Relaxed surfaces of AgZn2InS4 (I-4)

Miller indices refer to the conventional cell with roughly a = 5.6 Å, c = 11.1 Å. A slab's termination, or an adsorbate's site, needn't be the most stable one. Unless it was free, the lattice is the bulk crystal's, which may come from another functional.

A (110) slab with CO added as an adsorbate (6 Ag, 1 C, 6 In, 1 O, 24 S and 12 Zn atoms), relaxed in r2SCAN with the first 26 atoms held:
50
Lattice="7.9307 0 0 0 11.126 0 0 0 26.296" pbc="T T F"
S 7.845 4.584 5.563
S 3.787 10.008 5.652
Zn 3.921 8.179 6.777
Zn 0.011 6.274 7.009
In 0.071 2.971 7.267
Zn 3.926 0.021 7.523
S 5.94 7.239 7.686
S 2.127 6.909 7.776
S 5.91 1.447 7.869
S 2.055 1.526 7.932
Ag 0.076 0.069 8.357
Ag 4.437 5.476 8.407
S 0.03 3.947 9.701
Zn 5.855 8.3 9.748
S 4.028 9.795 9.678
In 2.067 8.26 9.841
Zn 1.922 2.544 10.009
In 5.937 2.524 10.097
S 3.858 3.885 10.104
S 7.853 9.501 10.076
S 5.793 6.797 11.605
S 1.854 1.24 11.925
Zn 3.952 5.384 11.873
Ag 7.915 5.425 11.867
Zn 0.013 10.947 11.923
Ag 3.981 10.988 11.929
S 2.105 6.787 11.841
S 6.092 1.21 12.158
Zn 1.987 8.079 13.748
In 5.905 8.112 13.682
S 0.073 9.453 13.731
S 4.051 4.031 13.774
In 1.944 2.696 13.971
Zn 5.992 2.727 13.956
S 7.848 4.177 14.096
S 3.864 9.508 14.109
Ag 0.205 0.043 15.458
S 1.975 6.838 15.716
S 5.87 6.871 15.817
S 5.922 1.342 15.855
Ag 3.921 5.072 16.077
S 1.983 1.593 16.154
Zn 0.01 5.574 16.172
In 3.851 8.344 16.489
Zn 3.879 0.454 16.587
Zn 6.969 2.827 17.069
C 3.781 4.154 17.931
S 7.755 4.483 18.11
S 3.966 9.992 18.153
O 3.68 3.709 18.961

A (110) slab (6 Ag, 6 In, 24 S and 12 Zn atoms), relaxed in r2SCAN with the first 26 atoms held:
48
Lattice="7.9307 0 0 0 11.126 0 0 0 26.296" pbc="T T F"
S 7.845 4.584 5.563
S 3.787 10.008 5.652
Zn 3.921 8.179 6.777
Zn 0.011 6.274 7.009
In 0.071 2.971 7.267
Zn 3.926 0.021 7.523
S 5.94 7.239 7.686
S 2.127 6.909 7.776
S 5.91 1.447 7.869
S 2.055 1.526 7.932
Ag 0.076 0.069 8.357
Ag 4.437 5.476 8.407
S 0.03 3.947 9.701
Zn 5.855 8.3 9.748
S 4.028 9.795 9.678
In 2.067 8.26 9.841
Zn 1.922 2.544 10.009
In 5.937 2.524 10.097
S 3.858 3.885 10.104
S 7.853 9.501 10.076
S 5.793 6.797 11.605
S 1.854 1.24 11.925
Zn 3.952 5.384 11.873
Ag 7.915 5.425 11.867
Zn 0.013 10.947 11.923
Ag 3.981 10.988 11.929
S 2.107 6.799 11.87
S 6.096 1.203 12.155
S 4.067 3.923 13.698
In 5.919 8.143 13.678
S 0.073 9.495 13.731
Zn 1.964 8.107 13.779
In 1.933 2.656 13.999
Zn 6.04 2.688 13.984
S 7.861 4.175 14.096
S 3.862 9.509 14.126
Ag 3.872 5.625 15.403
Ag 0.237 0.047 15.495
S 1.84 7.007 15.835
S 5.925 1.321 15.88
S 5.973 6.992 15.867
S 1.976 1.626 16.206
Zn 0.02 5.494 16.183
In 3.884 8.398 16.534
Zn 3.87 0.496 16.638
Zn 6.874 2.826 17.143
S 7.693 4.482 18.143
S 3.968 10.036 18.206

A (110) slab (6 Ag, 6 In, 24 S and 12 Zn atoms), relaxed in HSE06+D4 with the first 26 atoms held:
48
Lattice="7.9307 0 0 0 11.126 0 0 0 26.296" pbc="T T F"
S 7.845 4.584 5.563
S 3.787 10.008 5.652
Zn 3.921 8.179 6.777
Zn 0.011 6.274 7.009
In 0.071 2.971 7.267
Zn 3.926 0.021 7.523
S 5.94 7.239 7.686
S 2.127 6.909 7.776
S 5.91 1.447 7.869
S 2.055 1.526 7.932
Ag 0.076 0.069 8.357
Ag 4.437 5.476 8.407
S 0.03 3.947 9.701
Zn 5.855 8.3 9.748
S 4.028 9.795 9.678
In 2.067 8.26 9.841
Zn 1.922 2.544 10.009
In 5.937 2.524 10.097
S 3.858 3.885 10.104
S 7.853 9.501 10.076
S 5.793 6.797 11.605
S 1.854 1.24 11.925
Zn 3.952 5.384 11.873
Ag 7.915 5.425 11.867
Zn 0.013 10.947 11.923
Ag 3.981 10.988 11.929
S 2.104 6.792 11.834
S 6.093 1.198 12.125
In 5.916 8.148 13.643
S 4.058 3.893 13.661
Zn 1.971 8.102 13.729
S 0.065 9.474 13.709
Zn 6.044 2.685 13.938
In 1.923 2.663 13.96
S 7.867 4.17 14.064
S 3.871 9.503 14.082
Ag 3.901 5.562 15.379
Ag 0.234 11.123 15.491
S 5.935 1.305 15.819
S 1.885 6.986 15.77
S 5.953 6.996 15.81
S 1.954 1.626 16.144
Zn 0.035 5.51 16.144
In 3.887 8.394 16.467
Zn 3.865 0.501 16.552
Zn 6.876 2.813 17.1
S 7.672 4.493 18.098
S 3.954 10.032 18.124

A (110) slab with CO added as an adsorbate (6 Ag, 1 C, 6 In, 1 O, 24 S and 12 Zn atoms), relaxed in HSE06+D4 with the first 26 atoms held:
50
Lattice="7.9307 0 0 0 11.126 0 0 0 26.296" pbc="T T F"
S 7.845 4.584 5.563
S 3.787 10.008 5.652
Zn 3.921 8.179 6.777
Zn 0.011 6.274 7.009
In 0.071 2.971 7.267
Zn 3.926 0.021 7.523
S 5.94 7.239 7.686
S 2.127 6.909 7.776
S 5.91 1.447 7.869
S 2.055 1.526 7.932
Ag 0.076 0.069 8.357
Ag 4.437 5.476 8.407
S 0.03 3.947 9.701
Zn 5.855 8.3 9.748
S 4.028 9.795 9.678
In 2.067 8.26 9.841
Zn 1.922 2.544 10.009
In 5.937 2.524 10.097
S 3.858 3.885 10.104
S 7.853 9.501 10.076
S 5.793 6.797 11.605
S 1.854 1.24 11.925
Zn 3.952 5.384 11.873
Ag 7.915 5.425 11.867
Zn 0.013 10.947 11.923
Ag 3.981 10.988 11.929
S 2.102 6.784 11.809
S 6.087 1.205 12.128
S 4.036 4.005 13.741
Zn 1.987 8.089 13.7
In 5.899 8.118 13.652
S 0.06 9.437 13.705
In 1.935 2.696 13.935
Zn 5.99 2.725 13.913
S 7.854 4.164 14.063
S 3.874 9.507 14.083
Ag 0.185 11.125 15.451
S 1.977 6.842 15.658
S 5.929 1.327 15.792
S 5.859 6.86 15.758
Ag 3.898 5.08 16.001
S 1.972 1.575 16.089
Zn 0.011 5.577 16.123
In 3.853 8.307 16.44
Zn 3.879 0.415 16.479
Zn 7.031 2.782 17.015
C 3.791 4.105 17.869
S 7.791 4.466 18.053
S 3.96 9.968 18.075
O 3.716 3.618 18.874
